Relaxed point defects in AgRbSnCaO4 (P21/m)

Each is one defect in a periodic cell, named by the atoms that it adds and removes. Nearby atoms may have rearranged, and its site needn't be the most stable one. Unless it was free, the lattice is the bulk crystal's, which may come from another functional.

Na in place of one Ca atom (Ag12Ca11NaO48Rb12Sn12, charge +1), loosely relaxed in r2SCAN:
96
Lattice="5.9529 -9.9825 -0.0406 5.9529 9.9825 -0.0406 -0.1551 0 12.5951" pbc="T T T"
Ag 4.242 -4.308 0.002
Ag 1.809 -2.563 0.01
Ag 7.761 -2.428 -0.031
Ag 10.194 -0.685 -0.039
Ag 7.575 0.821 -0.045
Ag 7.574 4.171 -0.045
O 10.049 2.496 1.86
O 7.736 -5.766 1.985
O 7.766 -2.374 2.031
O 4.299 -0.915 2.046
O 1.783 0.775 2.026
O 7.557 0.822 2
O 4.247 2.496 1.993
O 7.556 4.169 1.999
O 4.298 5.906 2.047
O 4.359 -4.357 2.113
O 1.813 -2.617 2.072
O 10.311 -0.635 2.071
Na 6.465 -7.487 2.508
Ca 6.56 -4.096 2.788
Ca 0.607 -0.894 2.829
Ca 6.318 2.496 2.94
Ca 6.392 -0.828 2.993
Sn 9.302 0.935 3.015
Sn 9.3 4.055 3.014
Ca 6.392 5.819 2.993
Sn 9.486 -2.418 3.115
Sn 3.466 0.834 3.127
Sn 3.465 4.157 3.128
Sn 3.533 -2.573 3.155
O 8.402 2.495 4.142
O 5.115 -8.258 4.222
O 5.116 -6.72 4.224
O 2.719 -4.285 4.248
O 8.58 -4.089 4.171
O 5.296 -2.625 4.179
O 2.628 -0.902 4.212
O 8.67 -0.707 4.207
O 5.215 0.798 4.18
O 2.686 2.495 4.223
O 5.215 4.193 4.179
O 5.296 7.616 4.179
Rb 7.292 -5.848 6.068
Rb 1.338 0.858 6.108
Rb 7.343 -2.48 6.179
Rb 7.299 0.831 6.174
Rb 7.299 4.161 6.173
Rb 7.343 7.471 6.178
Rb 4.449 -4.193 6.438
Rb 4.425 -0.848 6.375
Rb 10.402 -0.799 6.395
Rb 4.433 2.496 6.365
Rb 4.426 5.839 6.375
Rb 10.283 2.496 6.616
O 6.519 -7.487 8.337
O 6.524 -4.155 8.342
O 3.201 -2.508 8.343
O 9.154 -2.483 8.303
O 3.171 0.823 8.298
O 9.11 0.793 8.322
O 6.523 2.496 8.333
O 3.171 4.169 8.298
O 9.11 4.197 8.323
O 0.571 -0.836 8.383
O 6.517 -0.849 8.359
O 6.517 5.84 8.36
Sn 8.291 -4.161 9.382
Sn 2.337 -0.829 9.423
Sn 8.275 -0.84 9.415
Sn 2.334 2.496 9.403
Sn 8.25 2.496 9.407
Sn 8.276 5.832 9.416
Ca 5.362 -9.168 9.611
Ca 5.362 -5.806 9.61
Ca 5.344 -2.497 9.613
Ca 5.333 0.825 9.556
Ca 5.333 4.167 9.557
Ca 5.344 7.488 9.613
O 10.027 2.495 10.386
O 7.503 -5.827 10.477
O 4.066 -4.162 10.538
O 1.541 -2.484 10.545
O 7.493 -2.507 10.504
O 4.073 -0.824 10.5
O 10.019 -0.829 10.497
O 1.55 0.837 10.518
O 7.464 0.834 10.496
O 4.078 2.496 10.46
O 7.464 4.157 10.495
O 4.073 5.815 10.501
Ag 9.92 2.495 12.415
Ag 7.593 -5.808 12.536
Ag 4.093 2.496 12.516
Ag 4.099 -0.866 12.56
Ag 1.641 0.818 12.577
Ag 4.098 5.857 12.561

Na in place of one Ca atom (Ag24Ca23NaO96Rb24Sn24, charge -1), relaxed in r2SCAN:
192
Lattice="11.9057 -9.9825 -0.0813 -11.9057 -9.9825 0.0813 0.1551 -9.9825 -12.5951" pbc="T T T"
Ag -1.557 -27.451 -12.581
Ag 1.899 -25.815 -12.57
Ag 1.885 -22.477 -12.576
Ag 7.843 -22.462 -12.622
Ag 1.887 -19.135 -12.589
Ag 7.855 -19.13 -12.612
Ag 1.886 -15.802 -12.589
Ag 1.885 -12.461 -12.576
Ag -4.052 -25.791 -12.531
Ag -4.063 -22.459 -12.541
Ag -10.008 -19.106 -12.489
Ag -4.061 -19.131 -12.541
Ag -4.061 -15.807 -12.542
O 4.417 -24.118 -10.573
O 4.395 -20.801 -10.578
O 7.812 -19.14 -10.56
O 4.395 -17.469 -10.579
O 10.339 -17.469 -10.598
O 7.811 -15.798 -10.56
O 4.395 -14.137 -10.578
O 1.89 -25.795 -10.531
O -1.556 -24.116 -10.537
O -4.092 -22.451 -10.49
O 1.853 -22.482 -10.521
O -7.489 -20.803 -10.492
O -1.551 -20.796 -10.537
O -10.015 -19.127 -10.45
O -4.083 -19.131 -10.487
O 1.857 -19.138 -10.532
O -7.461 -17.469 -10.507
O -1.548 -17.469 -10.537
O -4.083 -15.807 -10.487
O 1.856 -15.8 -10.532
O -1.551 -14.142 -10.537
O -4.092 -12.487 -10.49
O 1.853 -12.457 -10.521
O -1.556 -10.822 -10.537
Ca 6.547 -20.801 -9.656
Ca 6.553 -17.469 -9.656
Ca 6.547 -14.137 -9.656
Ca 0.588 -24.203 -9.614
Ca -5.361 -20.794 -9.57
Ca 0.593 -20.819 -9.615
Ca -5.356 -17.469 -9.562
Ca 0.595 -17.469 -9.614
Ca -5.361 -14.144 -9.569
Ca 0.592 -14.119 -9.615
Ca 0.588 -10.735 -9.614
Sn 3.604 -22.476 -9.468
Sn 3.604 -19.138 -9.471
Sn 9.576 -19.114 -9.503
Na -11.311 -17.47 -9.525
Sn 3.604 -15.8 -9.471
Sn 9.576 -15.824 -9.503
Sn 3.604 -12.462 -9.468
Sn -2.344 -22.47 -9.424
Sn -8.299 -19.111 -9.392
Sn -2.34 -19.137 -9.425
Sn -8.299 -15.828 -9.392
Sn -2.34 -15.801 -9.425
Sn -2.344 -12.468 -9.424
O 2.768 -24.121 -8.361
O -0.581 -22.458 -8.386
O 2.754 -20.798 -8.371
O -0.576 -19.133 -8.385
O 5.363 -19.133 -8.428
O 2.753 -17.469 -8.373
O 8.676 -17.469 -8.398
O -0.576 -15.805 -8.385
O 5.363 -15.805 -8.428
O 2.754 -14.14 -8.37
O 8.689 -14.125 -8.414
O -0.582 -12.481 -8.385
O 5.369 -12.482 -8.421
O 2.768 -10.818 -8.361
O -0.636 -25.739 -8.323
O -3.191 -20.792 -8.323
O -6.518 -19.143 -8.346
O -9.056 -17.47 -8.256
O -3.184 -17.469 -8.324
O -6.518 -15.796 -8.346
O -3.191 -14.145 -8.323
O -6.536 -12.474 -8.34
O -3.217 -10.83 -8.332
O -0.636 -9.2 -8.322
Rb 1.514 -9.127 -6.464
Rb 1.522 -22.472 -6.407
Rb -4.419 -19.131 -6.355
Rb 1.529 -19.136 -6.399
Rb -10.391 -15.828 -6.384
Rb -4.42 -15.806 -6.354
Rb 1.529 -15.8 -6.398
Rb 7.485 -15.798 -6.449
Rb -4.429 -12.483 -6.361
Rb 1.521 -12.465 -6.406
Rb 7.477 -12.472 -6.442
Rb -4.421 -9.156 -6.368
Rb 10.53 -14.131 -6.281
Rb -1.361 -20.798 -6.199
Rb 4.587 -20.801 -6.243
Rb -7.297 -17.47 -6.151
Rb -1.36 -17.47 -6.194
Rb 4.591 -17.47 -6.243
Rb -7.321 -14.152 -6.165
Rb -1.362 -14.141 -6.199
Rb 4.586 -14.139 -6.243
Rb -1.375 -10.826 -6.199
Rb 4.585 -10.805 -6.245
Rb -1.362 -7.487 -6.23
O 3.359 -19.134 -4.271
O 6.697 -17.469 -4.253
O 3.359 -15.805 -4.271
O 3.358 -12.479 -4.268
O 9.308 -12.473 -4.303
O 3.356 -9.152 -4.271
O 0.743 -20.794 -4.207
O -2.588 -19.132 -4.22
O -5.198 -17.469 -4.158
O 0.742 -17.469 -4.209
O -8.55 -15.805 -4.191
O -2.588 -15.807 -4.22
O -5.207 -14.145 -4.165
O 0.743 -14.144 -4.207
O 6.696 -14.138 -4.25
O -8.548 -12.477 -4.187
O -2.598 -12.483 -4.222
O -5.21 -10.817 -4.168
O 0.745 -10.817 -4.214
O 6.699 -10.81 -4.246
O -2.6 -9.152 -4.225
O 0.745 -7.487 -4.216
O -2.6 -5.822 -4.225
O 0.745 -4.156 -4.214
Sn 2.509 -17.469 -3.171
Sn 2.508 -14.143 -3.168
Sn 8.46 -14.141 -3.211
Sn 2.506 -10.814 -3.175
Sn 8.462 -10.812 -3.207
Sn 2.506 -7.487 -3.18
Sn -3.437 -17.469 -3.118
Sn -9.399 -14.142 -3.094
Sn -3.443 -14.144 -3.126
Ca 11.478 -12.478 -3.064
Sn -9.398 -10.813 -3.087
Sn -3.446 -10.815 -3.13
Sn -3.445 -7.487 -3.133
Ca -0.427 -19.132 -2.969
Ca -0.427 -15.806 -2.97
Ca 5.523 -15.805 -3.028
Ca -0.428 -12.477 -2.983
Ca 5.52 -12.477 -3.024
Ca -0.43 -9.149 -3.002
Ca 5.524 -9.149 -3.021
Ca -0.43 -5.823 -3.003
Ca -6.381 -15.806 -2.941
Ca -6.385 -12.479 -2.943
Ca -6.383 -9.151 -2.946
O 1.72 -19.13 -2.06
O -1.695 -17.469 -2.053
O 4.258 -17.469 -2.12
O 1.72 -15.809 -2.06
O -1.697 -14.139 -2.067
O 4.256 -14.141 -2.11
O 1.715 -12.478 -2.06
O 7.666 -12.478 -2.102
O -1.698 -10.811 -2.072
O 4.252 -10.812 -2.113
O 10.208 -10.817 -2.148
O 1.71 -9.15 -2.068
O 7.669 -9.152 -2.096
O -1.696 -7.486 -2.075
O 4.252 -7.486 -2.116
O 1.71 -5.823 -2.068
O -1.697 -4.161 -2.073
O -4.237 -15.804 -2.015
O -7.653 -14.144 -2.032
O -10.191 -12.478 -1.979
O -4.24 -12.478 -2.021
O -7.651 -10.814 -2.029
O -4.239 -9.15 -2.021
O -4.239 -5.823 -2.021
Ag 4.217 -10.823 -0.056
Ag 10.182 -10.817 -0.09
Ag 4.218 -7.486 -0.058
Ag 4.217 -4.151 -0.056
Ag -1.725 -14.139 -0.009
Ag 4.223 -14.149 -0.049
Ag -7.683 -10.808 0.032
Ag -1.725 -10.816 -0.015
Ag -7.664 -7.487 0.022
Ag -1.725 -7.487 -0.017
Ag -1.725 -4.158 -0.015
